Relaxed structures: amorphous Si80Y20 oxynitride with 45% N

A learned potential made each cell by melting and quenching, and DFT then relaxed it at 0 K.

A cell of the glass, with its volume free (N28O34Si32Y8), relaxed in r2SCAN+rVV10:
102
Lattice="10.841 0 0 0 10.841 0 0 0 10.841" pbc="T T T"
Si 3.234 10.115 0.046
O 4.57 9.16 0.152
N 3.601 0.954 0.268
N 7.758 3.443 0.277
O 10.352 4.239 0.299
O 9.639 1.622 0.506
N 5.417 5.165 0.557
O 0.28 7.672 0.603
O 7.944 6.136 0.831
Si 9.294 3.161 0.925
O 2.163 9.319 0.987
Si 7.053 4.753 1.076
N 2.621 5.806 1.06
Si 4.114 5.484 1.579
Y 1.244 4.029 1.681
Si 0.837 8.693 1.742
Si 5.236 9.192 1.669
Si 3.996 1.362 1.912
N 6.858 9.161 2
O 10.656 9.884 2.148
O 5.289 2.344 2.323
O 4.645 7.715 2.345
N 4.452 10.587 2.399
O 9.793 3.156 2.484
N 2.639 2.091 2.643
N 7.013 4.506 2.772
Y 7.734 6.928 2.937
N 4.247 4.742 3.156
O 9.615 6.065 3.231
O 1.309 8.159 3.179
O 8.756 0.39 3.261
Si 5.658 3.662 3.277
Si 7.528 10.007 3.291
Si 9.837 9.986 3.547
N 1.23 4.896 3.697
Si 4.464 7.584 3.992
N 8.639 8.844 3.965
Si 4.867 10.608 4.046
Si 2.823 5.1 4.12
O 6.47 0.031 4.166
Y 8.69 2.895 4.232
Si 2.755 1.894 4.294
Si 10.663 5.614 4.372
N 3.052 6.767 4.499
O 5.904 7.006 4.564
Si 1.57 7.708 4.748
N 4.456 9.119 4.697
O 6.232 3.107 4.787
N 4.125 1.025 4.9
O 10.709 10.089 4.899
O 1.567 1.103 5.059
O 2.847 3.453 5.056
O 9.877 4.438 5.274
N 0.223 6.934 5.395
N 2.101 9.063 5.744
Si 1.198 10.496 5.724
O 9.75 1.87 6.006
Si 6.22 7.499 6.215
Y 9.143 8.073 6.26
Si 3.757 8.985 6.266
Si 6.176 2.788 6.441
N 6.885 9.009 6.377
O 3.776 5.214 6.5
N 7.467 6.423 6.547
Si 4.566 0.993 6.593
Si 3.184 3.706 6.707
N 6.309 1.037 6.851
N 4.503 2.681 6.927
N 4.631 7.636 6.954
O 3.997 10.384 7.109
Si 9.947 0.851 7.249
N 8.944 10.315 7.245
Si 7.167 10.402 7.165
N 0.728 0.077 7.325
N 7.356 3.577 7.297
Y 10.295 3.782 7.33
Si 3.604 6.449 7.606
N 1.811 3.764 7.677
Si 7.516 5.239 7.723
O 2.295 7.28 7.976
O 9.032 5.229 8.411
O 3.007 1.295 8.546
Si 1.788 0.15 8.626
N 9.649 1.826 8.632
O 9.037 8.068 8.804
O 6.381 5.548 8.893
Si 8.756 9.64 8.901
O 7.213 10.342 8.93
Si 2.153 4.567 9.134
N 3.693 5.466 9.101
Y 7.191 2.193 9.312
O 2.574 9.724 9.388
O 0.951 5.573 9.532
O 5.316 3.184 9.581
Si 5.183 4.781 9.713
N 1.11 0.979 9.992
Si 10.272 1.03 10.015
O 9.758 10.306 9.969
Si 2.601 1.842 10.054
Y 2.219 7.286 10.214
Y 9.675 6.276 10.28
O 2.394 3.416 10.357

A cell of the glass, with its volume free (N28O34Si32Y8), relaxed in r2SCAN+rVV10:
102
Lattice="10.8089 0 0 0 10.8089 0 0 0 10.8089" pbc="T T T"
O 2.943 4.651 0.186
Si 3.241 6.297 0.201
Si 6.312 2.699 0.297
Y 1.396 10.251 0.377
N 1.82 7.038 0.586
Si 9.179 8.583 0.743
O 8.072 4.775 0.753
Y 9.393 1.117 0.926
O 10.069 9.92 0.87
Si 3.656 3.411 1.021
O 3.828 10.679 1.018
N 5.303 3.643 1.18
O 10.22 7.416 1.242
O 7.311 1.97 1.439
O 4.411 6.42 1.378
O 7.888 8.757 1.692
Si 0.931 7.541 1.929
O 0.317 1.982 2.029
N 5.218 8.743 2.249
O 1.28 9.118 2.251
O 6.246 0.023 2.437
Si 4.559 10.29 2.441
Y 6.927 5.059 2.473
O 3.082 3.278 2.567
Si 4.406 7.371 2.732
Si 6.782 9.203 2.737
Si 7.094 1.477 3.046
O 10.26 4.366 3.055
O 8.627 0.795 3.234
Si 10.745 2.878 3.252
N 0.654 6.605 3.343
O 7.562 3.13 3.548
N 3.044 7.721 3.546
N 8.498 6.293 3.798
O 5.354 6.512 3.821
N 3.695 10.762 3.761
Si 10.106 5.746 4.022
Si 3.563 3.578 4.12
Si 2.089 6.559 4.241
N 7.108 8.946 4.325
N 5.988 1.486 4.446
N 5.274 4.104 4.482
Y 1.832 9.528 4.489
O 10.654 10.317 4.474
Si 9.707 0.754 4.581
N 3.002 5.155 4.589
N 10.548 2.249 4.752
Si 7.926 7.528 4.8
Si 4.289 1.024 4.933
Si 6.582 3.088 4.883
Si 4.634 5.581 5.045
N 3.304 2.382 5.254
N 10.684 5.411 5.632
O 1.715 7.39 5.643
O 9.164 8.19 5.655
O 8.573 0.768 5.78
O 6.898 6.865 5.939
Y 6.63 10.176 6.255
N 7.27 3.239 6.373
N 4.596 0.317 6.494
Y 0.627 3.477 6.507
Si 0.745 6.484 6.644
N 4.636 5.838 6.783
Si 8.316 1.98 6.951
N 2.034 9.956 6.997
Si 5.946 6.855 7.213
Si 9.41 8.645 7.164
Y 5.332 2.56 7.511
O 5.171 8.343 7.498
N 10.777 7.692 7.608
O 10.161 10.039 7.551
Si 3.337 10.792 7.61
N 9.783 2.368 7.719
N 1.742 5.589 7.684
N 7.081 1.059 7.756
O 7.859 8.784 7.773
Si 0.802 9.313 7.943
O 3.144 1.599 8.146
Si 3.368 5.664 8.06
O 3.71 4.024 8.561
O 6.801 6.582 8.565
O 1.174 3.129 8.847
Si 4.601 8.478 9.091
Si 10.585 2.237 9.192
Si 2.726 2.809 9.194
Si 7.416 7.984 9.228
N 3.867 10.127 9.203
O 9.424 5.186 9.253
Si 7.237 1.248 9.388
N 3.824 6.853 9.375
O 1.074 9.01 9.502
N 7.306 3.055 9.729
Y 0.006 6.75 9.793
O 6.042 8.644 9.884
O 0.327 0.945 9.975
O 8.284 0.332 10.101
N 8.807 7.955 10.065
N 5.684 1.318 10.178
Si 8.614 4.161 10.167
Si 4.199 0.613 10.393
O 9.801 2.989 10.453
N 3.184 2.096 10.678

A cell of the glass, with its volume free (N28O34Si32Y8), relaxed in r2SCAN+rVV10:
102
Lattice="10.9091 0 0 0 10.9091 0 0 0 10.9091" pbc="T T T"
Si 6.489 8.191 0.184
O 5.974 9.785 0.171
Si 8.614 2.943 0.336
O 1.187 0.365 0.358
O 8.718 1.246 0.415
Y 2.112 4.575 0.69
O 2.484 7.109 0.701
Si 9.145 9.287 0.682
Si 2.661 10.803 0.681
N 7.042 3.096 0.966
N 7.985 8.109 0.965
O 5.337 7.465 1.072
Si 5.16 5.843 1.171
N 9.88 3.499 1.313
Y 10.661 1.259 1.578
Y 6.448 0.888 1.753
O 1.604 2.871 1.823
N 2.874 9.505 1.827
N 3.533 0.915 1.921
N 3.848 5.159 1.975
Si 2.42 7.933 2.114
N 9.585 10.116 2.052
O 6.535 5.519 2.151
Si 6.836 3.927 2.362
O 0.884 7.674 2.56
Si 2.52 1.994 2.785
Si 9.76 4.083 2.906
Si 3.859 10.373 2.933
O 5.625 3.101 3.039
O 5.427 10.308 3.031
Y 8.041 7.071 3.141
O 8.142 3.865 3.346
N 10.041 5.699 3.276
O 3.395 7.389 3.321
O 7.923 0.92 3.39
O 1.299 1.079 3.493
Si 3.399 5.733 3.508
Si 8.858 10.462 3.619
Si 0.505 6.569 3.746
O 1.78 5.479 3.759
O 3.246 2.726 4.009
O 10.368 2.866 3.982
N 8.041 9.125 4.257
Si 4.71 3.331 4.42
O 3.177 10.188 4.528
Si 0.138 1.508 4.616
N 10.083 0.138 4.701
N 4.41 5.028 4.721
N 6.246 7.198 4.663
N 0.414 7.62 5.109
Y 7.818 2.577 5.327
Si 6.871 8.574 5.296
N 5.597 2.375 5.422
Si 5.728 5.836 5.525
N 7 4.763 5.668
Y 0.783 9.734 5.675
O 5.492 9.769 5.812
O 0.952 1.487 6.031
O 9.083 6.526 6.049
Si 3.916 10.232 5.992
Si 10.476 7.191 6.486
O 4.02 0.723 6.733
Si 8.24 5.229 6.676
Si 5.303 1.777 6.928
N 9.118 3.825 6.871
N 7.196 8.62 7.055
O 2.999 9.385 7.078
N 5.269 6.423 7.185
N 6.844 0.851 7.255
Si 6.403 10.131 7.261
O 0.418 6.204 7.422
O 10.386 8.612 7.406
Si 0.771 1.341 7.703
N 2.738 4.832 7.935
Si 3.856 6.158 8.045
Si 6.657 7.233 8.018
N 4.771 2.855 8.084
O 7.714 5.991 8.07
N 0.993 10.588 8.081
N 10.121 1.63 8.193
O 2.037 2.182 8.23
Si 9.639 3.261 8.345
Si 1.106 5.2 8.429
O 5.411 9.942 8.516
Si 3.224 3.232 8.586
Si 2.443 9.78 8.702
O 0.122 4.019 8.859
Si 10.83 9.375 8.882
N 3.512 7.357 9.071
Y 8.382 0.751 9.194
O 6.487 7.723 9.541
N 1.346 8.691 9.529
N 8.421 3.192 9.566
Y 6.058 3.466 9.803
O 1.236 5.958 9.897
Si 5.131 10.65 9.937
Si 2.174 7.324 10.024
N 9.569 9.681 9.973
N 3.424 10.521 10.008
O 5.905 1.136 10.235
O 3.242 3.452 10.197
O 5.387 5.272 10.61

A cell of the glass, with its volume free (N28O34Si32Y8), relaxed in r2SCAN+rVV10:
102
Lattice="10.7642 0 0 0 10.7642 0 0 0 10.7642" pbc="T T T"
Si 10.17 3.1 0.006
O 1.848 0.032 0.102
O 6.61 0.528 0.437
O 0.043 6.119 0.503
Si 9.199 5.847 0.635
Si 0.98 9.554 0.727
Y 2.498 2.855 0.941
O 9.061 4.145 0.867
O 2.858 5.303 1.027
N 0.34 2.381 1.19
O 5.864 8.645 1.36
Y 7.613 2.205 1.468
O 10.679 10.374 1.571
O 2.044 8.8 1.67
O 6.268 3.996 1.872
O 8.427 6.572 1.907
Y 4.912 0.122 1.985
Si 10.712 1.104 2.231
N 4.95 6.391 2.314
Si 3.341 5.825 2.514
O 9.065 1.073 2.628
O 3.7 1.859 2.734
Si 5.299 8.004 2.779
N 10.606 7.768 2.929
Si 5.56 4.925 3.022
Si 8.995 7.671 3.048
O 8.341 9.176 3.004
O 6.735 0.573 3.102
Si 2.529 8.685 3.224
N 4.137 9.128 3.194
N 3.875 4.413 3.361
N 2.4 6.888 3.44
N 0.853 1.266 3.575
Si 8.202 10.699 3.588
Si 0.679 6.694 3.762
O 0.427 5.101 3.927
O 6.374 7.888 3.958
Si 3.664 2.825 4.088
N 6.377 5.197 4.49
O 8.577 6.783 4.477
N 1.647 9.463 4.543
Si 1.043 0.28 4.802
O 8.382 2.794 4.885
Si 6.98 6.775 4.99
N 5.067 2.756 5.119
N 2.406 2.999 5.14
N 8.669 0.021 5.222
Y 9.519 4.553 5.264
Y 2.307 5.18 5.482
O 0.848 7.026 5.475
Si 5.58 4.288 5.737
Si 8.187 1.534 5.88
Si 1.58 8.426 5.946
O 4.077 0.334 6.079
O 6.648 0.975 6.31
O 4.362 5.219 6.349
N 1.009 0.967 6.383
Si 5.136 1.558 6.361
N 3.145 8.28 6.531
Si 1.595 2.623 6.555
N 6.749 7.222 6.554
N 0.597 4.055 6.694
O 6.655 4.007 6.876
O 0.616 9.194 6.982
Y 7.397 9.374 6.954
Si 3.748 9.805 7.086
N 8.713 2.235 7.46
Y 4.833 7.095 7.548
N 8.943 5.014 7.612
O 5.195 9.365 7.65
Si 0.961 10.62 7.707
O 4.961 2.2 7.845
O 2.493 2.674 7.928
Si 7.841 3.707 7.929
Si 10.659 4.633 8.165
N 8.927 8.302 8.253
N 2.613 10.424 8.302
Si 9.027 6.609 8.539
N 10.76 6.326 8.552
N 10.339 0.057 8.706
O 7.689 0.243 8.781
Si 9.064 1.21 8.78
Si 3.826 2.761 8.889
O 7.165 3.616 9.385
Si 9.777 9.25 9.377
N 0.198 3.659 9.472
N 4.049 4.298 9.645
O 2.267 6.63 9.711
O 6.475 8.966 9.744
Si 3.122 0.087 9.873
N 8.277 6.236 10.047
Si 0.691 6.906 9.958
N 4.812 6.877 10.1
N 3.695 1.649 10.195
N 0.378 8.576 10.21
Si 7.339 10.251 10.205
O 9.016 1.922 10.298
Si 3.49 5.749 10.254
Y 6.39 5.146 10.592
Si 5.215 8.444 10.605
O 4.137 9.703 10.577
O 8.787 9.709 10.639

A cell of the glass, with its volume free (N28O34Si32Y8), relaxed in r2SCAN+rVV10:
102
Lattice="10.8433 0 0 0 10.8433 0 0 0 10.8433" pbc="T T T"
N 8.614 10.031 0.026
N 5.777 10.521 0.002
Si 4.48 0.81 0.331
Si 2.95 8.154 0.274
Y 6.165 6.117 0.444
O 9.437 7.775 0.46
O 1.873 9.399 0.507
O 1.409 1.142 0.589
N 5.125 2.367 0.583
O 7.707 4.548 0.652
O 10.412 4.65 0.782
O 4.708 8.164 1.018
O 7.735 1.111 1.232
O 4.094 4.898 1.172
Y 0.467 6.613 1.283
Si 2.084 10.702 1.45
Si 9.177 0.336 1.515
Y 0.876 3.106 1.543
Si 8.439 8.724 1.458
N 3.733 0.134 1.744
N 2.608 7.235 1.712
O 10.032 1.555 2.165
Y 6.807 3.181 2.221
Si 3.104 5.729 2.151
N 7.114 8.04 2.167
O 1.735 4.907 2.314
N 9.406 9.794 2.422
O 6.178 5.314 2.477
N 1.248 10.461 2.854
Y 4.601 9.348 3.095
N 8.847 3.629 3.319
O 0.041 7.806 3.26
Si 10.837 9.493 3.351
O 8.628 6.313 3.493
Si 9.844 2.362 3.699
O 3.85 5.812 3.714
Si 7.439 7.391 3.74
Si 5.526 5.232 3.93
N 0.678 2.701 3.986
N 5.536 3.619 4.294
Si 9.063 4.967 4.333
N 10.783 5.34 4.591
N 6.158 6.637 4.692
O 7.916 8.622 4.667
O 9.157 1.38 4.768
Si 0.19 7.025 4.781
Y 1.643 0.609 4.856
O 0.047 9.838 4.915
N 5.815 10.255 4.856
Si 0.883 4.004 5.115
Si 2.971 6.08 5.231
N 1.814 7.316 5.195
N 3.25 9.773 5.233
O 2.412 4.573 5.37
O 4.261 1.544 5.672
Si 7.088 9.553 5.746
Si 5.444 2.775 5.75
O 8.432 4.893 5.792
O 9.996 7.555 5.872
Si 4.546 10.739 5.869
O 6.849 2.012 6.062
Si 8.31 1.306 6.196
Si 2.798 8.402 6.174
N 3.978 7.007 6.253
Si 5.709 7.002 6.346
N 8.19 10.527 6.542
O 0.416 3.469 6.584
O 0.54 0.749 6.697
N 6.38 8.466 6.899
Y 10.127 9.529 6.919
O 5.114 3.797 6.999
Y 9.478 5.906 7.414
Si 0.107 2.104 7.513
N 9.205 2.073 7.481
O 4.479 10.493 7.5
N 6.433 6.135 7.684
N 2.188 8.993 7.749
O 0.615 6.721 7.911
Si 5.901 4.559 8.244
Si 7.03 7.715 8.323
N 8.706 8.085 8.387
O 7.269 3.69 8.473
Si 3.417 10.047 8.662
Si 8.269 2.492 8.816
Si 1.233 7.892 8.752
N 0.819 2.146 8.979
O 7.413 1.189 9.309
O 0.033 8.993 9.314
O 9.169 5.525 9.504
N 3.348 0.653 9.712
N 5.05 4.702 9.691
N 3.892 8.817 9.731
Si 9.342 8.642 9.825
Si 2.046 1.752 9.925
N 6.599 7.943 9.949
O 9.161 2.899 10.123
O 1.822 7.248 10.157
Si 5.376 8.903 10.508
Si 7.277 0.33 10.627
O 2.676 3.179 10.646
Si 9.095 4.452 10.662
Si 4.274 3.702 10.795

A cell of the glass, with its volume free (N28O34Si32Y8), relaxed in r2SCAN+rVV10:
102
Lattice="10.7565 0 0 0 10.7565 0 0 0 10.7565" pbc="T T T"
N 4.154 7.93 0.109
O 4.481 10.582 0.21
Si 1.199 1.323 0.295
O 4.089 4.376 0.397
Si 2.699 3.62 0.485
O 2.644 2.021 0.681
O 6.545 3.885 0.706
N 1.453 6.738 0.697
Y 6.966 1.789 0.957
Si 3.025 7.383 1.216
Si 4.507 9.246 1.201
Si 7.448 9.163 1.526
O 8.634 3.16 1.621
N 1.443 3.991 1.6
O 0.409 1.493 1.775
Si 0.838 5.576 1.822
O 8.166 10.681 1.756
N 9.875 5.533 1.872
O 3.692 6.196 2.131
O 8.259 7.809 2.1
N 3.05 8.844 2.142
N 5.904 9.329 2.174
O 5.289 1.532 2.324
Si 0.829 2.807 2.749
Si 9.118 4.141 2.801
Si 9.059 6.667 2.874
O 0.54 9.742 2.931
O 3.973 3.82 3.147
Si 3.229 5.281 3.347
Y 9.792 0.338 3.371
N 1.488 5.737 3.424
Si 2.027 9.326 3.389
Si 4.918 2.533 3.543
N 8.184 5.375 3.64
N 10.213 3.195 3.718
O 1.895 2.292 3.835
O 8.214 9.554 4.048
Y 6.175 10.687 4.128
N 9.984 7.371 4.17
O 2.838 10.468 4.213
N 6.453 2.565 4.322
Si 0.881 6.896 4.517
O 1.835 8.178 4.56
O 4.123 1.648 4.71
Si 2.525 1.166 4.834
O 3.785 5.763 4.751
Si 8.885 8.456 4.977
O 0.632 0.587 5.288
Si 7.914 5.733 5.289
O 8.634 0.869 5.508
O 6.506 5.012 5.605
Si 6.295 3.375 5.741
N 7.763 7.392 5.798
Y 9.795 3.032 6.026
O 0.857 6.253 6.023
Si 4.496 5.449 6.145
O 9.748 9.234 6.165
N 6.141 9.668 6.165
O 4.758 3.746 6.268
O 9.047 5.098 6.272
O 2.387 1.404 6.547
Si 6.227 7.999 6.62
N 5.063 6.852 6.748
Si 9.119 10.722 6.767
Si 0.954 0.598 6.9
O 7.266 2.85 6.955
O 3.176 5.234 7.197
Si 1.578 5.532 7.325
N 10.177 1.225 7.522
N 0.787 4.004 7.53
Y 9.781 6.992 7.519
Si 6.529 10.067 7.795
O 1.033 10.061 7.883
Y 3.45 2.978 7.956
N 8.263 10.022 8.086
O 6.129 0.833 8.267
N 6.183 8.447 8.368
Si 6.764 2.371 8.502
N 1.51 6.768 8.48
O 3.529 9.54 8.615
Y 3.884 7.503 8.685
O 8.285 6.782 8.956
O 3.351 1.328 9.073
N 5.532 3.373 9.056
Si 9.675 1.505 9.249
Si 0.608 3.914 9.247
N 8.196 2.339 9.46
Si 0.572 9.841 9.481
Si 6.901 7.447 9.588
N 10.431 8.323 9.588
Si 8.901 9.382 9.635
O 2.208 4.021 9.711
Si 3.371 10.651 9.749
N 10.466 5.271 9.79
N 0.26 2.347 9.921
Si 0.605 6.757 9.919
N 9.895 10.728 9.995
N 6.17 6.018 10.061
Si 5.517 4.495 10.364
N 1.739 10.543 10.472
Y 8.36 4.837 10.563
N 7.605 8.789 10.576
